Relaxed structures from a DFT study of an adlayer of Me-amd on Rh(111)

They can include metastable forms and reference structures, such as a clean host or a free molecule. Learned potentials proposed many of the starting structures, and made any amorphous part.

A slab (C12H27N6Rh64), relaxed in rev-vdW-DF2 with the first 32 atoms held:
109
Lattice="10.7803 0 0 -5.3901 9.336 0 0 0 25" pbc="T T F"
Rh 0 1.556 6
Rh 2.695 1.556 6
Rh 5.39 1.556 6
Rh 8.085 1.556 6
Rh -1.347 3.89 6
Rh 1.347 3.89 6
Rh 4.043 3.89 6
Rh 6.738 3.89 6
Rh -2.695 6.224 6
Rh 0 6.224 6
Rh 2.695 6.224 6
Rh 5.39 6.224 6
Rh -4.043 8.558 6
Rh -1.348 8.558 6
Rh 1.348 8.558 6
Rh 4.043 8.558 6
Rh 1.347 0.778 8.2
Rh 4.043 0.778 8.2
Rh 6.738 0.778 8.2
Rh 9.433 0.778 8.2
Rh 0 3.112 8.2
Rh 2.695 3.112 8.2
Rh 5.39 3.112 8.2
Rh 8.085 3.112 8.2
Rh -1.347 5.446 8.2
Rh 1.347 5.446 8.2
Rh 4.043 5.446 8.2
Rh 6.738 5.446 8.2
Rh -2.695 7.78 8.2
Rh 0 7.78 8.2
Rh 2.695 7.78 8.2
Rh 5.39 7.78 8.2
Rh 8.081 0.005 10.337
Rh 6.73 6.992 10.348
Rh -0.004 0.014 10.362
Rh 2.703 0.002 10.369
Rh 5.381 0.005 10.374
Rh -1.35 2.339 10.372
Rh 1.334 2.324 10.385
Rh 4.052 2.333 10.392
Rh 6.727 2.33 10.371
Rh -2.681 4.653 10.389
Rh 0.008 4.652 10.412
Rh 2.686 4.665 10.377
Rh 5.363 4.65 10.392
Rh -1.343 7.018 10.384
Rh 1.341 7.002 10.357
Rh 4.031 6.994 10.366
Rh 2.667 1.525 12.48
Rh 8.073 1.546 12.486
Rh 6.718 3.905 12.521
Rh -2.715 6.231 12.504
Rh -0.021 6.244 12.509
Rh 5.402 6.232 12.523
Rh -4.062 8.541 12.499
Rh 1.349 8.566 12.489
Rh 4.038 8.559 12.479
Rh -0.028 1.551 12.638
Rh 5.395 1.552 12.627
Rh -1.345 3.89 12.644
Rh 1.383 3.915 12.597
Rh 4.019 3.935 12.645
Rh 2.681 6.282 12.596
Rh -1.363 8.566 12.672
N 2.669 3.914 14.43
H 2.724 1.791 14.544
N 2.515 6.221 14.623
N 5.555 1.3 14.658
N -0.344 1.563 14.672
H 6.771 3.004 14.734
N -1.131 3.747 14.679
H 2.237 8.29 14.732
N -1.32 8.838 14.723
H -1.124 5.814 14.805
H -4.941 8.971 14.777
H -2.949 7.542 14.921
C 2.702 2.676 15.213
C 2.562 5.046 15.207
C 4.894 0.359 15.338
C -0.822 2.625 15.328
C -0.024 0.372 15.443
C 6.437 2.192 15.401
C -1.403 4.954 15.436
C 2.263 7.42 15.413
C -2.244 8.085 15.567
H -2.478 5.065 15.677
H 7.344 1.671 15.76
H 1.805 2.567 15.843
H 3.607 2.622 15.837
H 1.29 7.362 15.931
H 4.467 9.227 15.871
H -1.732 7.344 16.204
H 3.063 7.601 16.153
H -2.825 8.751 16.228
H 0.678 0.589 16.271
H 5.93 2.66 16.267
H -0.813 5.019 16.369
C 2.489 4.914 16.707
C 5.067 0.281 16.843
C -1.027 2.537 16.828
H 1.578 4.373 17.01
H 6.101 0.512 17.128
H 9.39 1.54 17.108
H 3.346 4.338 17.089
H -1.758 3.274 17.177
H 2.485 5.887 17.203
H -0.567 8.621 17.227
H 4.414 1.005 17.362
H -0.087 2.699 17.384

A slab (C16H36N8Rh64), relaxed in rev-vdW-DF2 with the first 32 atoms held:
124
Lattice="10.7803 0 0 -5.3901 9.336 0 0 0 25" pbc="T T F"
Rh 0 1.556 6
Rh 2.695 1.556 6
Rh 5.39 1.556 6
Rh 8.085 1.556 6
Rh -1.347 3.89 6
Rh 1.347 3.89 6
Rh 4.043 3.89 6
Rh 6.738 3.89 6
Rh -2.695 6.224 6
Rh 0 6.224 6
Rh 2.695 6.224 6
Rh 5.39 6.224 6
Rh -4.043 8.558 6
Rh -1.348 8.558 6
Rh 1.348 8.558 6
Rh 4.043 8.558 6
Rh 1.347 0.778 8.2
Rh 4.043 0.778 8.2
Rh 6.738 0.778 8.2
Rh 9.433 0.778 8.2
Rh 0 3.112 8.2
Rh 2.695 3.112 8.2
Rh 5.39 3.112 8.2
Rh 8.085 3.112 8.2
Rh -1.347 5.446 8.2
Rh 1.347 5.446 8.2
Rh 4.043 5.446 8.2
Rh 6.738 5.446 8.2
Rh -2.695 7.78 8.2
Rh 0 7.78 8.2
Rh 2.695 7.78 8.2
Rh 5.39 7.78 8.2
Rh 2.683 0 10.365
Rh 5.386 0.002 10.366
Rh 8.073 0 10.365
Rh 10.777 0.002 10.366
Rh 1.317 2.33 10.386
Rh 6.707 2.33 10.386
Rh -1.358 2.364 10.382
Rh 4.032 2.364 10.381
Rh 0.003 4.67 10.365
Rh 2.686 4.67 10.366
Rh 5.393 4.67 10.365
Rh 8.076 4.671 10.366
Rh -4.016 7 10.39
Rh -1.341 7.032 10.384
Rh 1.374 7 10.389
Rh 4.05 7.031 10.383
Rh 2.652 1.565 12.462
Rh 8.042 1.565 12.461
Rh 0.032 6.235 12.465
Rh 5.422 6.235 12.465
Rh -0.022 1.526 12.567
Rh 5.369 1.527 12.566
Rh -1.355 3.919 12.587
Rh 1.333 3.859 12.621
Rh 4.036 3.919 12.587
Rh 6.723 3.859 12.62
Rh -2.684 6.189 12.569
Rh 2.706 6.189 12.569
Rh -4.04 8.529 12.63
Rh 1.35 8.529 12.629
Rh -1.355 8.589 12.581
Rh 4.034 8.588 12.579
N 4.552 0.382 14.436
N 9.944 0.389 14.433
N -1.892 5.061 14.434
N 3.499 5.06 14.433
H 3.091 1.896 14.481
H 8.484 1.904 14.477
H -0.429 6.571 14.484
H 4.963 6.57 14.484
N 1.57 3.819 14.665
N 6.96 3.819 14.665
N -4.299 8.485 14.67
N 1.094 8.483 14.67
H -0.299 3.02 14.97
H 5.091 3.017 14.968
H -2.431 7.684 14.979
H 2.963 7.684 14.975
C 3.533 1.136 15.162
C 8.922 1.142 15.157
C 2.629 4.366 15.224
C 8.017 4.368 15.225
C -0.871 5.811 15.163
C 4.521 5.809 15.162
C 0.035 9.031 15.228
C 5.423 9.035 15.227
H 2.712 0.514 15.533
H 8.099 0.519 15.523
H 1.019 1.968 15.517
H 6.41 1.966 15.511
C 0.674 3.015 15.47
C 6.065 3.012 15.468
H -0.052 5.185 15.531
H 5.341 5.183 15.529
H -3.75 6.635 15.527
H 1.645 6.636 15.529
C -3.405 7.681 15.478
C 1.991 7.681 15.477
H 3.961 1.695 16.01
H 9.347 1.699 16.008
H -1.297 6.367 16.014
H 4.095 6.364 16.014
H 0.553 3.393 16.501
H 5.943 3.388 16.499
H -3.284 8.062 16.508
H 2.114 8.065 16.505
C 2.867 4.23 16.714
C 8.252 4.235 16.715
C -0.201 8.901 16.719
C 5.185 8.906 16.718
H -1.479 4.398 16.979
H 3.918 4.388 16.975
H -1.252 9.058 16.981
H 4.135 9.069 16.978
H 2.579 3.232 17.068
H 7.967 3.236 17.07
H 0.09 7.905 17.077
H 5.47 7.908 17.076
H 0.396 0.307 17.281
H 5.787 0.305 17.282
H 2.269 4.966 17.281
H 7.649 4.969 17.28

A slab (C16H36N8Rh64), relaxed in rev-vdW-DF2 with the first 32 atoms held:
124
Lattice="10.7803 0 0 -5.3901 9.336 0 0 0 25" pbc="T T F"
Rh 0 1.556 6
Rh 2.695 1.556 6
Rh 5.39 1.556 6
Rh 8.085 1.556 6
Rh -1.347 3.89 6
Rh 1.347 3.89 6
Rh 4.043 3.89 6
Rh 6.738 3.89 6
Rh -2.695 6.224 6
Rh 0 6.224 6
Rh 2.695 6.224 6
Rh 5.39 6.224 6
Rh -4.043 8.558 6
Rh -1.348 8.558 6
Rh 1.348 8.558 6
Rh 4.043 8.558 6
Rh 1.347 0.778 8.2
Rh 4.043 0.778 8.2
Rh 6.738 0.778 8.2
Rh 9.433 0.778 8.2
Rh 0 3.112 8.2
Rh 2.695 3.112 8.2
Rh 5.39 3.112 8.2
Rh 8.085 3.112 8.2
Rh -1.347 5.446 8.2
Rh 1.347 5.446 8.2
Rh 4.043 5.446 8.2
Rh 6.738 5.446 8.2
Rh -2.695 7.78 8.2
Rh 0 7.78 8.2
Rh 2.695 7.78 8.2
Rh 5.39 7.78 8.2
Rh 1.34 7.006 10.342
Rh 2.696 -0.001 10.362
Rh 5.386 0.011 10.369
Rh 1.349 2.323 10.351
Rh 4.065 2.347 10.409
Rh 6.73 2.334 10.368
Rh 9.432 2.332 10.373
Rh -0.017 4.661 10.363
Rh 2.69 4.668 10.369
Rh 5.364 4.674 10.427
Rh 8.092 4.653 10.387
Rh -1.36 7.028 10.37
Rh 4.023 6.993 10.405
Rh 6.709 6.987 10.37
Rh 2.704 9.331 10.361
Rh 5.368 9.335 10.39
Rh 2.695 1.564 12.486
Rh 8.083 1.555 12.48
Rh 1.331 3.881 12.475
Rh 6.731 3.889 12.517
Rh -2.696 6.222 12.498
Rh -0.06 6.214 12.47
Rh -4.025 8.552 12.484
Rh 1.337 8.56 12.47
Rh 5.41 1.547 12.649
Rh 0.031 1.55 12.598
Rh 2.615 6.23 12.564
Rh 5.404 6.236 12.644
Rh 4.04 8.549 12.611
Rh -1.332 3.856 12.681
Rh 3.987 3.927 12.689
Rh -1.352 8.581 12.655
N 0.229 1.691 14.638
N 2.231 6.111 14.563
H 1.242 7.95 14.601
H -4.365 9.099 14.642
H 8.448 0.879 14.722
N 5.669 1.207 14.689
H 7.179 2.644 14.721
N -1.039 3.633 14.73
N 3.247 4.034 14.664
N 5.345 6.493 14.69
N 4.007 8.384 14.653
N -1.289 8.822 14.723
H 3.415 1.979 14.783
H 6.575 4.84 14.829
H 0.189 6.537 14.795
H -2.156 5.354 14.925
H -2.79 7.391 14.887
C 1.184 6.953 15.074
C 0.941 0.63 15.32
C -0.363 2.655 15.342
C 2.614 5.052 15.258
C 4.634 7.422 15.326
C 8.672 0.046 15.402
C 4.928 0.32 15.364
C 6.49 2.154 15.428
C 3.291 2.829 15.465
C 6.015 5.5 15.501
C -2.088 7.924 15.543
H 1.963 0.914 15.585
C -1.666 4.627 15.577
H 2.326 9.006 15.798
H 5.888 2.942 15.902
H 2.357 2.693 16.024
H 5.299 4.871 16.058
H -1.467 7.18 16.068
H 0.431 0.289 16.232
H 7.103 1.686 16.216
H 4.119 2.821 16.194
H -0.933 5.175 16.198
H 6.721 5.947 16.226
H 1.202 7.094 16.17
H 9.247 0.442 16.25
H 8.354 4.193 16.255
H -2.677 8.454 16.313
C 2.335 4.983 16.747
C 4.583 7.394 16.842
C 4.962 0.263 16.878
C -0.338 2.625 16.861
H 1.391 4.465 16.958
H 2.267 5.982 17.186
H 4.586 6.369 17.224
H 3.694 7.901 17.231
H -0.228 8.576 17.232
H 3.981 0.552 17.293
H 5.713 0.929 17.311
H 0.512 2.056 17.253
H 9.518 2.166 17.25
H -0.3 3.631 17.291
H 3.13 4.439 17.273
H 5.469 7.893 17.272

A slab (C16H36N8Rh64), relaxed in rev-vdW-DF2 with the first 32 atoms held:
124
Lattice="10.7803 0 0 -5.3901 9.336 0 0 0 25" pbc="T T F"
Rh 0 1.556 6
Rh 2.695 1.556 6
Rh 5.39 1.556 6
Rh 8.085 1.556 6
Rh -1.347 3.89 6
Rh 1.347 3.89 6
Rh 4.043 3.89 6
Rh 6.738 3.89 6
Rh -2.695 6.224 6
Rh 0 6.224 6
Rh 2.695 6.224 6
Rh 5.39 6.224 6
Rh -4.043 8.558 6
Rh -1.348 8.558 6
Rh 1.348 8.558 6
Rh 4.043 8.558 6
Rh 1.347 0.778 8.2
Rh 4.043 0.778 8.2
Rh 6.738 0.778 8.2
Rh 9.433 0.778 8.2
Rh 0 3.112 8.2
Rh 2.695 3.112 8.2
Rh 5.39 3.112 8.2
Rh 8.085 3.112 8.2
Rh -1.347 5.446 8.2
Rh 1.347 5.446 8.2
Rh 4.043 5.446 8.2
Rh 6.738 5.446 8.2
Rh -2.695 7.78 8.2
Rh 0 7.78 8.2
Rh 2.695 7.78 8.2
Rh 5.39 7.78 8.2
Rh 2.687 4.667 10.34
Rh 5.38 -0.001 10.377
Rh 8.083 0.001 10.357
Rh 10.759 0.013 10.396
Rh 1.334 2.336 10.377
Rh 4.055 2.331 10.358
Rh 6.722 2.327 10.37
Rh 9.426 2.341 10.376
Rh -2.675 4.666 10.375
Rh -0.015 4.663 10.42
Rh 5.393 4.697 10.37
Rh -1.324 7.001 10.435
Rh 1.331 6.999 10.358
Rh 4.033 7.008 10.367
Rh 6.729 6.994 10.378
Rh -2.697 9.326 10.356
Rh 2.681 1.546 12.47
Rh 8.05 1.56 12.487
Rh 4.084 3.911 12.469
Rh 6.721 3.899 12.498
Rh -2.705 6.216 12.514
Rh 2.701 6.237 12.476
Rh -4.055 8.565 12.482
Rh 1.327 8.554 12.486
Rh -0.001 1.58 12.612
Rh -1.366 3.879 12.644
Rh 1.425 3.887 12.571
Rh 4.01 8.574 12.595
Rh 5.372 1.537 12.66
Rh 0.046 6.21 12.684
Rh 5.371 6.262 12.682
Rh -1.39 8.568 12.652
H 8.405 1.041 14.635
H 2.779 2.182 14.607
N 1.786 4.017 14.571
N 3.78 8.435 14.629
N 5.299 1.312 14.725
N -0.003 1.748 14.657
N -1.333 3.643 14.688
N 0.768 6.093 14.666
N 5.049 6.494 14.729
H -3.174 7.495 14.723
N -1.661 8.93 14.69
H -4.45 9.25 14.728
H -2.547 5.309 14.817
H 0.576 8.143 14.792
H 6.802 2.74 14.888
H 3.823 3.593 14.854
H 6.18 4.782 14.932
C 2.824 3.171 15.097
C 8.451 0.161 15.302
C -0.632 2.709 15.328
C 1.395 5.073 15.264
C 4.366 7.47 15.336
C 4.474 0.476 15.366
C 0.719 0.748 15.407
C -2.485 7.986 15.43
C 6.101 2.208 15.545
C -1.996 4.645 15.494
C 0.714 7.295 15.471
H 2.025 9.226 15.52
C 5.687 5.511 15.581
H 1.675 1.122 15.804
H -1.884 7.198 15.904
H 1.647 7.441 16.029
H 5.482 2.952 16.073
H -1.278 5.268 16.055
H 8.931 0.482 16.237
H 2.773 3.012 16.189
H 8.07 4.204 16.214
H 4.96 4.962 16.208
H -0.113 7.291 16.203
H -3.097 8.455 16.217
H 0.14 0.355 16.254
H 6.691 1.675 16.312
H 6.446 5.955 16.254
C -0.595 2.732 16.845
C 1.662 5.14 16.756
C 4.445 0.528 16.881
C 4.334 7.499 16.855
H 2.607 5.652 16.976
H 4.246 1.55 17.238
H 0.291 2.223 17.241
H -0.6 3.755 17.23
H 1.722 4.14 17.195
H 5.255 7.964 17.248
H 3.48 8.064 17.243
H 5.426 0.237 17.292
H 9.295 2.231 17.263
H 0.866 5.688 17.277
H 4.299 6.493 17.284
H -1.695 9.198 17.314

A slab (C16H36N8Rh64), relaxed in rev-vdW-DF2 with the first 32 atoms held:
124
Lattice="10.7803 0 0 -5.3901 9.336 0 0 0 25" pbc="T T F"
Rh 0 1.556 6
Rh 2.695 1.556 6
Rh 5.39 1.556 6
Rh 8.085 1.556 6
Rh -1.347 3.89 6
Rh 1.347 3.89 6
Rh 4.043 3.89 6
Rh 6.738 3.89 6
Rh -2.695 6.224 6
Rh 0 6.224 6
Rh 2.695 6.224 6
Rh 5.39 6.224 6
Rh -4.043 8.558 6
Rh -1.348 8.558 6
Rh 1.348 8.558 6
Rh 4.043 8.558 6
Rh 1.347 0.778 8.2
Rh 4.043 0.778 8.2
Rh 6.738 0.778 8.2
Rh 9.433 0.778 8.2
Rh 0 3.112 8.2
Rh 2.695 3.112 8.2
Rh 5.39 3.112 8.2
Rh 8.085 3.112 8.2
Rh -1.347 5.446 8.2
Rh 1.347 5.446 8.2
Rh 4.043 5.446 8.2
Rh 6.738 5.446 8.2
Rh -2.695 7.78 8.2
Rh 0 7.78 8.2
Rh 2.695 7.78 8.2
Rh 5.39 7.78 8.2
Rh 8.082 0.002 10.35
Rh 2.699 4.666 10.345
Rh 4.048 7.008 10.346
Rh 0.016 0.02 10.394
Rh 2.699 0.021 10.406
Rh 5.405 0.008 10.414
Rh 1.342 2.331 10.369
Rh 4.06 2.315 10.39
Rh 6.725 2.346 10.377
Rh 9.424 2.337 10.351
Rh 0.015 4.667 10.398
Rh 5.402 4.69 10.403
Rh 8.068 4.671 10.375
Rh -4.043 7.018 10.375
Rh -1.339 7.002 10.377
Rh 1.34 7.006 10.354
Rh 8.065 1.566 12.474
Rh -1.372 3.908 12.493
Rh 4.052 3.908 12.464
Rh -2.698 6.221 12.504
Rh 2.687 6.206 12.474
Rh -1.363 8.568 12.509
Rh 4.028 8.576 12.461
Rh -0.085 1.582 12.624
Rh 2.638 1.577 12.613
Rh 1.361 3.87 12.576
Rh -0.006 6.216 12.604
Rh 5.347 6.26 12.633
Rh -4.045 8.539 12.618
Rh 1.349 8.511 12.598
Rh 5.4 1.548 12.681
Rh 6.722 3.894 12.66
N 2.037 2.666 14.438
H 3.921 3.583 14.555
N 0.181 6.276 14.635
N 5.047 6.747 14.639
N 1.78 7.923 14.556
H 3.596 8.959 14.583
N 5.673 1.636 14.747
N -0.145 1.953 14.656
N 6.622 3.762 14.724
H 3.299 5.638 14.698
N -4.051 8.313 14.651
H 2.946 0.254 14.757
H 8.573 2.034 14.838
H -1.135 4.689 14.757
H -3.191 5.604 14.851
H -0.418 9.032 14.95
C 0.982 2.31 15.225
C 3.134 3.195 15.224
C 2.707 8.792 15.226
C 1.029 7.077 15.266
C 5.862 7.556 15.311
H 7.641 0.435 15.383
C 6.168 2.7 15.389
C -0.564 5.341 15.434
C 4.083 5.986 15.389
C -2.957 8.873 15.403
C 9.455 2.014 15.494
C 7.195 4.827 15.523
C 5.221 0.546 15.59
H -2.228 8.088 15.691
H 4.549 5.098 15.848
H 3.599 2.425 15.853
H 2.787 4.012 15.873
H 0.098 4.706 16.043
H -1.337 2.933 16.102
H -1.272 5.849 16.114
H 4.328 0.808 16.183
H 9.383 1.161 16.187
H 8.015 4.457 16.157
H 6.455 5.291 16.19
H 3.593 6.56 16.186
H 3.085 8.411 16.188
H 2.113 0.056 16.32
H 5.984 0.233 16.318
C 1.088 2.356 16.738
C 1.078 7.002 16.779
C 5.856 7.627 16.828
C 6.215 2.672 16.908
H 2.086 2.064 17.082
H 0.896 3.363 17.145
H 1.455 6.024 17.12
H 0.358 1.679 17.197
H 0.06 7.109 17.187
H -3.925 7.396 17.227
H 1.696 7.781 17.231
H 5.603 8.645 17.168
H 7.047 2.036 17.259
H 5.293 2.248 17.327
H 6.352 3.665 17.342
H 5.149 6.93 17.285

A slab (C20H45N10Rh64), relaxed in rev-vdW-DF2 with the first 32 atoms held:
139
Lattice="10.7803 0 0 -5.3901 9.336 0 0 0 25" pbc="T T F"
Rh 0 1.556 6
Rh 2.695 1.556 6
Rh 5.39 1.556 6
Rh 8.085 1.556 6
Rh -1.347 3.89 6
Rh 1.347 3.89 6
Rh 4.043 3.89 6
Rh 6.738 3.89 6
Rh -2.695 6.224 6
Rh 0 6.224 6
Rh 2.695 6.224 6
Rh 5.39 6.224 6
Rh -4.043 8.558 6
Rh -1.348 8.558 6
Rh 1.348 8.558 6
Rh 4.043 8.558 6
Rh 1.347 0.778 8.2
Rh 4.043 0.778 8.2
Rh 6.738 0.778 8.2
Rh 9.433 0.778 8.2
Rh 0 3.112 8.2
Rh 2.695 3.112 8.2
Rh 5.39 3.112 8.2
Rh 8.085 3.112 8.2
Rh -1.347 5.446 8.2
Rh 1.347 5.446 8.2
Rh 4.043 5.446 8.2
Rh 6.738 5.446 8.2
Rh -2.695 7.78 8.2
Rh 0 7.78 8.2
Rh 2.695 7.78 8.2
Rh 5.39 7.78 8.2
Rh 1.347 2.333 10.316
Rh 9.425 2.325 10.328
Rh -0.007 4.69 10.331
Rh 4.056 2.338 10.351
Rh 6.724 2.35 10.362
Rh 2.711 4.682 10.367
Rh 5.408 4.705 10.433
Rh 8.065 4.673 10.376
Rh -4.046 7.014 10.394
Rh -1.343 6.998 10.393
Rh 1.333 6.99 10.434
Rh 4.047 6.989 10.412
Rh -2.691 9.32 10.371
Rh 0.012 9.33 10.434
Rh 2.678 9.317 10.354
Rh 5.36 9.301 10.372
Rh -1.371 3.883 12.449
Rh 1.358 3.894 12.446
Rh -0.022 1.573 12.454
Rh 2.687 1.587 12.451
Rh 8.066 1.58 12.46
Rh 4.026 3.898 12.511
Rh -2.71 6.238 12.52
Rh 5.347 1.579 12.589
Rh 2.713 6.173 12.638
Rh -1.352 8.543 12.562
Rh -4.065 8.627 12.585
Rh 1.341 8.569 12.626
Rh 3.967 8.578 12.59
Rh 6.728 3.886 12.671
Rh -0.061 6.203 12.716
Rh 5.444 6.311 12.79
H -0.925 3.581 14.246
H 0.888 3.809 14.327
H -0.111 1.494 14.369
N 2.674 8.558 14.388
H 8.207 1.351 14.467
N -4.374 9.03 14.549
H 3.53 0.561 14.613
H 1.689 1.689 14.648
N 5.097 1.955 14.581
N 6.789 3.516 14.681
N -0.24 5.576 14.693
N 2.675 6.252 14.687
C -0.086 4.172 14.771
N 5.724 6.842 14.841
C 0.813 1.066 14.908
H 2.943 4.2 14.976
H -2.515 4.944 14.961
C 8.071 0.478 15.145
C 2.529 7.45 15.203
C 4.207 1.078 15.312
C 5.951 2.685 15.299
C 5.956 8.053 15.341
H 5.075 4.942 15.376
C 7.827 4.101 15.503
C 2.59 5.074 15.545
N -1.342 7.385 15.635
H 7.118 0.628 15.666
H 4.785 0.284 15.804
H 8.594 3.355 15.766
H -0.111 3.702 15.779
C -0.755 6.233 15.782
H 8.885 0.544 15.886
H 1.572 4.899 15.885
C 5.375 5.871 15.855
H 0.535 1.297 15.967
H 3.6 1.619 16.057
H 3.2 5.158 16.45
H 7.447 4.474 16.462
H 6.227 5.678 16.522
H 4.567 6.241 16.497
C 2.117 7.655 16.638
H 1.079 8.031 16.636
H -2.516 8.832 16.572
C 5.998 2.584 16.809
C -1.892 7.974 16.839
C 5.732 8.336 16.812
H 4.66 8.421 17.041
H -4.59 9.276 17.129
H 5.388 1.762 17.192
H 7.035 2.43 17.152
H 2.279 2.904 17.175
H 0.003 4.719 17.23
C -0.627 5.611 17.165
H 2.133 6.723 17.209
H 2.724 8.406 17.16
H 5.629 3.514 17.274
H -2.523 7.271 17.412
H 6.134 7.532 17.439
H -1.616 5.314 17.549
H -1.117 8.34 17.548
N 0.326 2.368 17.654
H -0.237 6.365 17.864
C 1.67 2.693 18.07
N 9.03 1.545 18.198
C -0.538 1.931 18.584
H 2.191 1.882 18.626
H 7.199 0.679 18.707
H 1.739 3.598 18.715
C 8.126 1.018 19.198
H 8.527 0.146 19.756
H 7.817 1.765 19.961
C -0.094 1.866 20.04
H 0.586 1.011 20.197
H 0.467 2.768 20.323
H -0.932 1.754 20.735

A slab (C20H45N10Rh64), relaxed in rev-vdW-DF2 with the first 32 atoms held:
139
Lattice="10.7803 0 0 -5.3901 9.336 0 0 0 25" pbc="T T F"
Rh 0 1.556 6
Rh 2.695 1.556 6
Rh 5.39 1.556 6
Rh 8.085 1.556 6
Rh -1.347 3.89 6
Rh 1.347 3.89 6
Rh 4.043 3.89 6
Rh 6.738 3.89 6
Rh -2.695 6.224 6
Rh 0 6.224 6
Rh 2.695 6.224 6
Rh 5.39 6.224 6
Rh -4.043 8.558 6
Rh -1.348 8.558 6
Rh 1.348 8.558 6
Rh 4.043 8.558 6
Rh 1.347 0.778 8.2
Rh 4.043 0.778 8.2
Rh 6.738 0.778 8.2
Rh 9.433 0.778 8.2
Rh 0 3.112 8.2
Rh 2.695 3.112 8.2
Rh 5.39 3.112 8.2
Rh 8.085 3.112 8.2
Rh -1.347 5.446 8.2
Rh 1.347 5.446 8.2
Rh 4.043 5.446 8.2
Rh 6.738 5.446 8.2
Rh -2.695 7.78 8.2
Rh 0 7.78 8.2
Rh 2.695 7.78 8.2
Rh 5.39 7.78 8.2
Rh 2.683 4.673 10.327
Rh -4.027 7.024 10.348
Rh 4.035 7.011 10.332
Rh -0.008 0.028 10.397
Rh 2.706 0.019 10.397
Rh -1.342 2.347 10.403
Rh 1.338 2.333 10.373
Rh 4.063 2.315 10.351
Rh 6.748 2.329 10.378
Rh -2.686 4.672 10.386
Rh 0.017 4.676 10.408
Rh 5.411 4.694 10.367
Rh -1.326 6.997 10.364
Rh 1.317 7.004 10.381
Rh 0.017 9.334 10.421
Rh 2.701 9.316 10.401
Rh 4.056 3.921 12.414
Rh 2.573 6.19 12.449
Rh 8.096 1.556 12.503
Rh -1.308 3.992 12.539
Rh -2.65 6.22 12.504
Rh 5.345 6.241 12.528
Rh -1.349 8.521 12.524
Rh 4.029 8.497 12.549
Rh -4.031 8.563 12.53
Rh 2.691 1.589 12.571
Rh 5.392 1.569 12.634
Rh 1.345 3.863 12.581
Rh 6.722 3.914 12.58
Rh -0.049 1.584 12.73
Rh 1.262 8.452 12.686
Rh -0.397 6.366 13.922
H 3.968 4.058 14.315
N 4.73 7.277 14.32
H 7.618 1.223 14.388
N 2.206 2.823 14.36
H 2.871 6.271 14.45
N -4.118 8.435 14.515
N 6.481 3.869 14.6
H 2.74 0.479 14.744
N 5.481 1.79 14.681
H 7.207 5.825 14.734
N 1.58 8.574 14.726
H 8.866 0.02 14.842
N 0.192 1.822 14.846
H -2.135 4.021 14.831
H -0.664 9.218 14.949
C 7.829 0.326 15.024
C 3.226 3.611 15.016
C 3.729 6.585 15.074
C 5.7 7.816 15.123
H -2.18 8.156 15.134
C -2.985 8.897 15.228
C 1.339 2.293 15.272
C 5.984 2.852 15.297
H -0.44 4.047 15.25
C 6.661 5.092 15.34
C 4.923 0.773 15.535
H 2.757 4.442 15.534
N 0.96 6.515 15.524
H 9.045 1.979 15.552
C -1.423 4.403 15.586
H 5.688 5.495 15.613
H 4.126 5.684 15.557
H 3.814 3.035 15.729
N -1.447 5.838 15.67
C 1.372 7.749 15.757
C -0.771 1.632 15.913
H 3.345 7.225 15.86
H 3.991 1.112 16.008
H 7.719 0.697 16.053
H 9.933 0.589 16.234
H 0.913 4.575 16.221
H 5.586 0.49 16.35
H 7.207 4.946 16.271
H -3.165 9.069 16.294
H -1.637 3.911 16.544
C 1.115 5.571 16.605
C 5.744 7.657 16.635
H -0.539 2.232 16.799
C 1.69 2.23 16.757
C 5.974 2.963 16.817
H 2.769 2.2 16.925
C -1.56 6.434 16.893
H -4.059 7.247 16.923
H 2.149 5.581 16.996
H 4.971 6.991 17.026
H 5.497 3.899 17.145
N -1.2 7.678 17.086
H 1.269 1.326 17.209
H 7.008 2.978 17.201
C 1.75 8.156 17.184
H 5.64 8.623 17.151
H 5.45 2.139 17.303
H 1.305 3.087 17.331
H 2.84 8.211 17.346
H 1.351 9.142 17.449
H 0.454 5.737 17.474
H -2.489 4.655 17.902
H 1.333 7.453 17.907
C -2.111 5.662 18.096
H 4.336 0.002 18.331
C -1.435 8.302 18.361
H -2.932 6.237 18.552
H -2.51 8.374 18.643
H -1.331 5.576 18.871
H -0.929 7.805 19.218
